Relaxed crystal structures

Ag2Ni2AsO6 (C2/m), relaxed in r2SCAN:
{"group": "C2/m", "cell": {"a": 4.974, "b": 8.836, "c": 6.19, "beta": 98.28}, "sites": [["Ag", "4g", 0, 0.1605, 0], ["Ni", "4h", 0, 0.3369, 0.5], ["As", "2c", 0, 0, 0.5], ["O", "4i", 0.331, 0, 0.6622], ["O", "8j", 0.1309, 0.156, 0.3375]]}

Ni16Ag6As7 (Fm-3m), relaxed in r2SCAN:
{"group": "Fm-3m", "cell": {"a": 11.41}, "sites": [["Ag", "24e", 0.1839, 0, 0], ["Ni", "32f", 0.1693, 0.1693, 0.1693], ["Ni", "32f", 0.3822, 0.3822, 0.3822], ["As", "4b", 0.5, 0.5, 0.5], ["As", "24d", 0, 0.25, 0.25]]}

Ni16Ag3Sn3As7 (R3m), relaxed in r2SCAN:
{"group": "R3m", "cell": {"a": 8.206, "c": 20.065}, "sites": [["Sn", "9b", 0.1355, 0.8645, 0.0667], ["Ag", "9b", 0.8785, 0.1215, 0.9402], ["Ni", "3a", 0, 0, 0.1673], ["Ni", "3a", 0, 0, 0.8313], ["Ni", "9b", 0.775, 0.225, 0.0593], ["Ni", "9b", 0.2278, 0.7722, 0.9465], ["Ni", "3a", 0, 0, 0.3852], ["Ni", "3a", 0, 0, 0.6183], ["Ni", "9b", 0.4889, 0.5111, 0.1265], ["Ni", "9b", 0.5077, 0.4923, 0.8706], ["As", "3a", 0, 0, 0.5034], ["As", "9b", 0.8284, 0.1716, 0.1744], ["As", "9b", 0.508, 0.492, -0.0051]]}

Ni16Ag3Cd3As7 (R3m), relaxed in r2SCAN:
{"group": "R3m", "cell": {"a": 8.115, "c": 19.843}, "sites": [["Cd", "9b", 0.1258, 0.8742, 0.0667], ["Ag", "9b", 0.8777, 0.1223, 0.9435], ["Ni", "3a", 0, 0, 0.1722], ["Ni", "3a", 0, 0, 0.8354], ["Ni", "9b", 0.776, 0.224, 0.0622], ["Ni", "9b", 0.226, 0.774, 0.9497], ["Ni", "3a", 0, 0, 0.3878], ["Ni", "3a", 0, 0, 0.6227], ["Ni", "9b", 0.4895, 0.5105, 0.1315], ["Ni", "9b", 0.5091, 0.4909, 0.8762], ["As", "3a", 0, 0, 0.5054], ["As", "9b", 0.8315, 0.1685, 0.1744], ["As", "9b", 0.5028, 0.4972, 0.0031]]}

AgZnSn2As4 (I-4), relaxed in r2SCAN:
{"group": "I-4", "cell": {"a": 5.908, "c": 11.947}, "sites": [["Ag", "2a", 0, 0, 0], ["Zn", "2c", 0, 0.5, 0.25], ["Sn", "2b", 0, 0, 0.5], ["Sn", "2d", 0, 0.5, 0.75], ["As", "8g", 0.2317, 0.2561, 0.1276]]}

CaAgZnAs2 (P3m1), relaxed in r2SCAN:
{"group": "P3m1", "cell": {"a": 4.191, "c": 7.109}, "sites": [["Ca", "1a", 0, 0, 0], ["As", "1b", "1/3", "2/3", 0.2513], ["Ag", "1b", "1/3", "2/3", 0.628], ["Zn", "1c", "2/3", "1/3", 0.3742], ["As", "1c", "2/3", "1/3", 0.7453]]}

AgCd2As6 (I212121), relaxed in r2SCAN:
{"group": "I2_12_12_1", "cell": {"a": 7.896, "b": 8.117, "c": 14.016}, "sites": [["Ag", "4c", 0, 0.25, 0.5384], ["Cd", "4c", 0, 0.25, 0.2089], ["Cd", "4c", 0, 0.25, 0.8741], ["As", "4a", 0.4477, 0, 0.25], ["As", "4b", 0.25, 0.1861, 0], ["As", "8d", 0.0599, 0.0028, 0.4173], ["As", "8d", 0.2425, 0.1842, 0.6643]]}

Ag6GaGe9As12 (I-4), relaxed in r2SCAN:
{"group": "I-4", "cell": {"a": 10.776, "c": 10.625}, "sites": [["Ag", "4e", 0, 0, 0.1881], ["Ag", "8g", 0.1842, -0.0446, 0.0169], ["Ga", "2c", 0, 0.5, 0.25], ["Ge", "2d", 0, 0.5, 0.75], ["Ge", "8g", 0.2502, 0.5014, 0.001], ["Ge", "8g", 0.2894, 0.2792, 0.2843], ["As", "8g", 0.1274, 0.1246, 0.357], ["As", "8g", 0.3568, 0.121, 0.1222], ["As", "8g", 0.1317, 0.3596, 0.1295]]}

Ag3Ge5As6 (I-4), relaxed in r2SCAN:
{"group": "I-4", "cell": {"a": 10.731, "c": 10.716}, "sites": [["Ag", "4e", 0, 0, 0.1879], ["Ag", "8g", 0.1868, -0.0182, 0.0081], ["Ge", "2c", 0, 0.5, 0.25], ["Ge", "2d", 0, 0.5, 0.75], ["Ge", "8g", 0.25, 0.5017, 0.0006], ["Ge", "8g", 0.2918, 0.2857, 0.289], ["As", "8g", 0.1286, 0.1263, 0.3574], ["As", "8g", 0.3565, 0.1248, 0.1256], ["As", "8g", 0.1301, 0.3582, 0.1291]]}

Ag2Ga3As4 (P-4m2), relaxed in r2SCAN:
{"group": "P-4m2", "cell": {"a": 4.015, "c": 12.299}, "sites": [["Ag", "1a", 0, 0, 0], ["Ag", "1b", 0.5, 0.5, 0], ["As", "2g", 0, 0.5, 0.1508], ["Ga", "2f", 0.5, 0.5, 0.2689], ["As", "2g", 0, 0.5, 0.6153], ["Ga", "1d", 0, 0, 0.5]]}

Ag2In8As7Te3 (C2), relaxed in r2SCAN:
{"group": "C2", "cell": {"a": 6.129, "b": 31.799, "c": 6.132, "beta": 90.52}, "sites": [["Ag", "4c", 0.2319, 0, 0.2313], ["In", "4c", 0.2341, 0.8993, 0.766], ["In", "4c", 0.248, 0.3035, 0.7478], ["In", "4c", 0.2494, 0.6119, 0.2513], ["In", "4c", 0.2494, 0.7077, 0.7517], ["As", "2a", 0, 0.159, 0], ["As", "2a", 0, 0.3508, 0], ["As", "2a", 0, 0.7555, 0], ["As", "2a", 0, 0.9505, 0], ["As", "2b", 0, 0.2546, 0.5], ["As", "2b", 0, 0.6595, 0.5], ["As", "2b", 0, 0.8509, 0.5], ["Te", "2a", 0, 0.5557, 0], ["Te", "2b", 0, 0.0555, 0.5], ["Te", "2b", 0, 0.4518, 0.5]]}

Ag2In8SbAs6Te3 (C2), relaxed in r2SCAN:
{"group": "C2", "cell": {"a": 6.166, "b": 32.065, "c": 6.166, "beta": 91.16}, "sites": [["Ag", "4c", 0.256, 0, 0.2557], ["In", "4c", 0.2367, 0.8927, 0.7631], ["In", "4c", 0.2487, 0.2981, 0.7491], ["In", "4c", 0.2513, 0.6095, 0.2491], ["In", "4c", 0.2487, 0.7038, 0.75], ["As", "2a", 0, 0.1561, 0], ["As", "2a", 0, 0.3447, 0], ["As", "2a", 0, 0.7504, 0], ["Sb", "2a", 0, 0.9503, 0], ["As", "2b", 0, 0.2499, 0.5], ["As", "2b", 0, 0.6555, 0.5], ["As", "2b", 0, 0.8445, 0.5], ["Te", "2a", 0, 0.5537, 0], ["Te", "2b", 0, 0.0536, 0.5], ["Te", "2b", 0, 0.4448, 0.5]]}

Ag2In6Ga2As7Te3 (C2), relaxed in r2SCAN:
{"group": "C2", "cell": {"a": 6.026, "b": 31.524, "c": 6.026, "beta": 90.66}, "sites": [["Ag", "4c", 0.2294, 0, 0.2288], ["Ga", "4c", 0.2344, 0.9033, 0.7656], ["In", "4c", 0.2481, 0.3118, 0.7478], ["In", "4c", 0.2492, 0.615, 0.2516], ["In", "4c", 0.2495, 0.7135, 0.7519], ["As", "2a", 0, 0.1634, 0], ["As", "2a", 0, 0.3607, 0], ["As", "2a", 0, 0.7625, 0], ["As", "2a", 0, 0.9483, 0], ["As", "2b", 0, 0.2616, 0.5], ["As", "2b", 0, 0.6639, 0.5], ["As", "2b", 0, 0.8608, 0.5], ["Te", "2a", 0, 0.5574, 0], ["Te", "2b", 0, 0.0572, 0.5], ["Te", "2b", 0, 0.451, 0.5]]}

Ag2In8Sb4As3Te3 (C2), relaxed in r2SCAN:
{"group": "C2", "cell": {"a": 6.349, "b": 32.386, "c": 6.338, "beta": 90.38}, "sites": [["Ag", "4c", 0.2358, 0, 0.2343], ["In", "4c", 0.2325, 0.9059, 0.7677], ["In", "4c", 0.2475, 0.3152, 0.7472], ["In", "4c", 0.2499, 0.6058, 0.2515], ["In", "4c", 0.2488, 0.7105, 0.7522], ["Sb", "2a", 0, 0.1577, 0], ["As", "2a", 0, 0.36, 0], ["Sb", "2a", 0, 0.7629, 0], ["As", "2a", 0, 0.9549, 0], ["Sb", "2b", 0, 0.2617, 0.5], ["Sb", "2b", 0, 0.6581, 0.5], ["As", "2b", 0, 0.86, 0.5], ["Te", "2a", 0, 0.5526, 0], ["Te", "2b", 0, 0.0522, 0.5], ["Te", "2b", 0, 0.4546, 0.5]]}

Ag2In8As7Te3 (Cm), relaxed in r2SCAN:
{"group": "Cm", "cell": {"a": 32.109, "b": 4.315, "c": 8.706, "beta": 97.8}, "sites": [["Ag", "2a", 0, 0, 0], ["Ag", "2a", 0.0093, 0, 0.5056], ["In", "2a", 0.2006, 0, 0.1007], ["In", "2a", 0.2017, 0, 0.602], ["In", "2a", 0.3929, 0, 0.1985], ["In", "2a", 0.3925, 0, 0.6961], ["In", "2a", 0.6055, 0, 0.3214], ["In", "2a", 0.6054, 0, 0.7855], ["In", "2a", 0.7966, 0, 0.3983], ["In", "2a", 0.7972, 0, 0.9002], ["As", "2a", 0.1539, 0, 0.3292], ["As", "2a", 0.1537, 0, 0.826], ["As", "2a", 0.345, 0, 0.4227], ["As", "2a", 0.3458, 0, 0.9244], ["As", "2a", 0.5532, 0, 0.5272], ["As", "2a", 0.7492, 0, 0.1248], ["As", "2a", 0.7501, 0, 0.6263], ["Te", "2a", 0.5541, 0, 0.0278], ["Te", "2a", 0.9492, 0, 0.2325], ["Te", "2a", 0.9489, 0, 0.7176]]}

Ag2In8As7Te3 (P1), relaxed in r2SCAN:
{"group": "P1", "cell": {"a": 8.568, "b": 8.704, "c": 16.229, "alpha": 82.29, "beta": 82.38, "gamma": 90}, "sites": [["Ag", "1a", 0.335, 0.005, 0.98], ["Ag", "1a", 0.8299, 0.0046, 0.9809], ["Ag", "1a", 0.0735, 0.4981, 1.0104], ["Ag", "1a", 0.5753, 0.4971, 1.014], ["As", "1a", 0.1909, 0.9675, 0.1316], ["As", "1a", 0.8985, 0.9675, 0.1324], ["Te", "1a", 0.2941, 0.4696, 0.122], ["Te", "1a", 0.7992, 0.4689, 0.1238], ["In", "1a", 0.2546, 0.1828, 0.2267], ["In", "1a", 0.2547, 0.7045, 0.2263], ["In", "1a", 0.7879, 0.1821, 0.2282], ["In", "1a", 0.788, 0.7046, 0.2274], ["As", "1a", 0.9954, 0.1711, 0.3347], ["As", "1a", 0.9954, 0.6617, 0.3338], ["As", "1a", 0.4984, 0.1622, 0.3149], ["As", "1a", 0.4987, 0.6812, 0.3141], ["In", "1a", 0.973, 0.8934, 0.4233], ["In", "1a", 0.9715, 0.3936, 0.4289], ["In", "1a", 0.4723, 0.8953, 0.4167], ["In", "1a", 0.4753, 0.3994, 0.4064], ["As", "1a", 0.2019, 0.8692, 0.5182], ["As", "1a", 0.2099, 0.3725, 0.516], ["As", "1a", 0.6947, 0.8703, 0.5161], ["As", "1a", 0.688, 0.3725, 0.5141], ["In", "1a", 0.179, 0.0985, 0.6104], ["In", "1a", 0.1786, 0.5959, 0.6131], ["In", "1a", 0.6712, 0.0989, 0.6083], ["In", "1a", 0.6706, 0.5969, 0.61], ["As", "1a", 0.8996, 0.0756, 0.704], ["As", "1a", 0.8978, 0.5716, 0.7072], ["As", "1a", 0.402, 0.073, 0.7088], ["As", "1a", 0.4022, 0.5723, 0.7123], ["In", "1a", 0.8758, 0.8019, 0.7996], ["In", "1a", 0.8753, 0.2976, 0.8016], ["In", "1a", 0.3777, 0.8014, 0.8044], ["In", "1a", 0.3777, 0.2971, 0.8043], ["Te", "1a", 0.0952, 0.7865, 0.9152], ["Te", "1a", 0.0963, 0.2561, 0.916], ["Te", "1a", 0.5999, 0.7883, 0.921], ["Te", "1a", 0.5983, 0.2511, 0.9219]]}
